Relaxed structures: P63/mmc Mg(0001) on P21/m Nb2Se3(10-1)

16 cells of Mg(0001) on 4 of Nb2Se3(10-1), with [10-10] along [111]; the film is strained by +5.0% and −4.2% in the plane and −0.4% along its normal. The learned potential PET-MAD placed the film on the substrate, for up to three pairs of terminations. DFT then relaxed up to 6 Å on each side of the interface, with the rest of the substrate held and the rest of the film rigid, and the same atoms of each slab alone.

The interface (Mg80Nb32Se48), relaxed in r2SCAN+rVV10:
160
Lattice="3.4528 9.9641 0 -13.8113 0 0 0 0 35.84" pbc="T T F"
Se -11.221 6.445 6.909
Se -7.769 6.445 6.909
Se -4.316 6.445 6.909
Se -0.863 6.445 6.909
Se -9.489 9.724 7.046
Se -6.037 9.724 7.046
Se -2.584 9.724 7.046
Se 0.869 9.724 7.046
Se -9.49 3.458 7.407
Se -6.037 3.458 7.407
Se -2.584 3.458 7.407
Se 0.869 3.458 7.407
Nb -11.216 1.621 7.876
Nb -7.763 1.621 7.876
Nb -4.31 1.621 7.876
Nb -0.857 1.621 7.876
Nb -7.767 8.319 8.62
Nb -4.314 8.319 8.62
Nb -0.861 8.319 8.62
Nb 2.592 8.319 8.62
Nb -9.496 5.904 8.751
Nb -6.044 5.904 8.751
Nb -2.591 5.904 8.751
Nb 0.862 5.904 8.751
Nb -9.493 2.658 9.921
Nb -6.04 2.658 9.921
Nb -2.587 2.658 9.921
Nb 0.866 2.658 9.921
Se -11.219 0.767 10.213
Se -7.766 0.767 10.213
Se -4.313 0.767 10.213
Se -0.861 0.767 10.213
Se -9.493 7.795 10.42
Se -6.04 7.795 10.42
Se -2.587 7.795 10.42
Se 0.866 7.795 10.42
Se -11.217 4.665 10.567
Se -7.764 4.665 10.567
Se -4.311 4.665 10.567
Se -0.858 4.665 10.567
Se -6.043 2.538 12.832
Se -9.494 2.519 12.907
Se -2.578 2.515 12.894
Se 0.872 2.534 12.862
Se -7.788 9.343 12.942
Se -4.317 9.339 12.936
Se -0.841 9.324 12.931
Se 2.602 9.336 12.956
Se -9.497 6.407 13.308
Se -6.05 6.399 13.255
Se -2.578 6.395 13.29
Se 0.864 6.388 13.29
Nb -11.216 4.522 13.58
Nb -7.778 4.522 13.569
Nb -4.313 4.524 13.551
Nb -0.864 4.514 13.592
Nb -11.353 1.244 14.642
Nb -7.625 1.267 14.604
Nb -4.449 1.253 14.589
Nb -0.738 1.258 14.62
Nb 0.88 8.724 14.714
Nb -6.058 8.768 14.7
Nb -2.576 8.759 14.707
Nb -9.484 8.769 14.754
Nb -5.98 5.536 15.648
Nb -9.491 5.443 15.68
Nb -2.646 5.478 15.682
Nb 0.88 5.518 15.7
Se -11.236 3.599 16.033
Se -4.35 3.591 16.007
Se -7.685 3.641 16.064
Se -0.859 3.656 16.084
Se -2.6 0.702 16.343
Se -7.768 7.435 16.336
Se -4.318 7.518 16.311
Se -9.472 0.72 16.419
Se -11.192 7.458 16.406
Se -0.872 7.454 16.384
Se -6.033 0.588 16.529
Se -12.965 0.624 16.607
Mg -9.022 3.036 18.395
Mg -1.114 5.361 18.492
Mg -0.518 2.241 18.553
Mg -3.492 3.571 18.568
Mg -11.964 4.203 18.579
Mg -4.802 9.732 18.646
Mg -11.24 1.026 18.684
Mg -6.56 4.699 18.702
Mg -4.175 6.505 18.698
Mg 1.191 7.171 18.679
Mg -1.838 8.533 18.656
Mg -10.228 9.013 18.706
Mg -9.565 5.986 18.814
Mg -7.15 7.784 18.835
Mg -2.894 0.397 18.912
Mg -5.853 1.703 18.877
Mg -10.734 2.852 21.135
Mg -13.124 0.957 21.23
Mg -7.766 1.623 21.168
Mg -2.305 2.236 21.229
Mg 0.06 4.061 21.185
Mg -2.921 5.3 21.244
Mg -0.598 7.166 21.215
Mg -3.623 8.411 21.19
Mg -6.637 9.661 21.238
Mg -4.712 0.315 21.313
Mg -5.293 3.465 21.272
Mg -8.323 4.682 21.277
Mg -11.382 5.901 21.272
Mg -5.954 6.512 21.309
Mg -9.011 7.785 21.277
Mg 1.81 9.006 21.265
Mg -2.869 0.4 23.828
Mg -11.286 1.023 23.828
Mg -5.891 1.646 23.828
Mg -0.495 2.268 23.828
Mg -8.912 2.891 23.828
Mg -3.517 3.514 23.828
Mg -11.933 4.137 23.828
Mg -6.538 4.759 23.828
Mg -1.143 5.382 23.828
Mg -9.559 6.005 23.828
Mg -4.164 6.628 23.828
Mg 1.231 7.25 23.828
Mg -7.185 7.873 23.828
Mg -1.79 8.496 23.828
Mg -10.207 9.119 23.828
Mg -4.812 9.741 23.828
Mg -4.687 0.31 26.413
Mg -13.103 0.933 26.413
Mg -7.708 1.556 26.413
Mg -2.313 2.178 26.413
Mg -10.729 2.801 26.413
Mg -5.334 3.424 26.413
Mg 0.061 4.047 26.413
Mg -8.356 4.67 26.413
Mg -2.961 5.292 26.413
Mg -11.377 5.915 26.413
Mg -5.982 6.538 26.413
Mg -0.587 7.161 26.413
Mg -9.003 7.783 26.413
Mg -3.608 8.406 26.413
Mg 1.787 9.029 26.413
Mg -6.629 9.652 26.413
Mg -2.872 0.397 29.017
Mg -11.289 1.02 29.017
Mg -5.893 1.642 29.017
Mg -0.498 2.265 29.017
Mg -8.915 2.888 29.017
Mg -3.52 3.511 29.017
Mg -11.936 4.133 29.017
Mg -6.541 4.756 29.017
Mg -1.146 5.379 29.017
Mg -9.562 6.002 29.017
Mg -4.167 6.624 29.017
Mg 1.228 7.247 29.017
Mg -7.188 7.87 29.017
Mg -1.793 8.493 29.017
Mg -10.21 9.115 29.017
Mg -4.814 9.738 29.017

The strained slab of P63/mmc Mg(0001) alone (Mg80), relaxed in r2SCAN+rVV10:
80
Lattice="3.4528 9.9641 0 -13.8113 0 0 0 0 24" pbc="T T F"
Mg -11.307 1.022 6.749
Mg -0.517 2.268 6.749
Mg -3.538 3.513 6.75
Mg -11.953 4.135 6.75
Mg -9.58 6.004 6.749
Mg -4.185 6.627 6.749
Mg -1.811 8.495 6.75
Mg -4.834 9.741 6.748
Mg -2.89 0.399 6.752
Mg -5.912 1.645 6.756
Mg -8.933 2.89 6.75
Mg -6.559 4.759 6.752
Mg -1.164 5.382 6.75
Mg 1.21 7.249 6.75
Mg -7.206 7.873 6.75
Mg -10.227 9.117 6.751
Mg -4.689 0.33 9.39
Mg -13.107 0.953 9.389
Mg -7.711 1.576 9.389
Mg -2.316 2.2 9.389
Mg -10.733 2.821 9.389
Mg -5.337 3.444 9.39
Mg 0.058 4.067 9.388
Mg -8.359 4.689 9.389
Mg -2.964 5.314 9.389
Mg -11.379 5.935 9.389
Mg -5.986 6.559 9.389
Mg -0.59 7.181 9.389
Mg -9.005 7.803 9.39
Mg -3.611 8.428 9.387
Mg 1.785 9.048 9.389
Mg -6.633 9.672 9.388
Mg -2.88 0.4 12
Mg -11.296 1.023 12
Mg -5.901 1.646 12
Mg -0.506 2.268 12
Mg -8.922 2.891 12
Mg -3.527 3.514 12
Mg -11.943 4.137 12
Mg -6.548 4.76 12
Mg -1.153 5.382 12
Mg -9.569 6.005 12
Mg -4.174 6.628 12
Mg 1.221 7.25 12
Mg -7.196 7.873 12
Mg -1.801 8.496 12
Mg -10.217 9.119 12
Mg -4.822 9.742 12
Mg -4.697 0.31 14.584
Mg -13.113 0.933 14.584
Mg -7.718 1.556 14.584
Mg -2.323 2.179 14.584
Mg -10.739 2.801 14.584
Mg -5.345 3.424 14.584
Mg 0.051 4.047 14.584
Mg -8.366 4.67 14.584
Mg -2.971 5.292 14.584
Mg -11.387 5.915 14.584
Mg -5.992 6.538 14.584
Mg -0.597 7.161 14.584
Mg -9.013 7.783 14.584
Mg -3.618 8.406 14.584
Mg 1.777 9.029 14.584
Mg -6.639 9.652 14.584
Mg -2.882 0.397 17.188
Mg -11.299 1.02 17.188
Mg -5.904 1.642 17.188
Mg -0.508 2.265 17.188
Mg -8.925 2.888 17.188
Mg -3.53 3.511 17.188
Mg -11.946 4.133 17.188
Mg -6.551 4.756 17.188
Mg -1.156 5.379 17.188
Mg -9.572 6.002 17.188
Mg -4.177 6.625 17.188
Mg 1.218 7.247 17.188
Mg -7.198 7.87 17.188
Mg -1.803 8.493 17.188
Mg -10.22 9.116 17.188
Mg -4.825 9.738 17.188
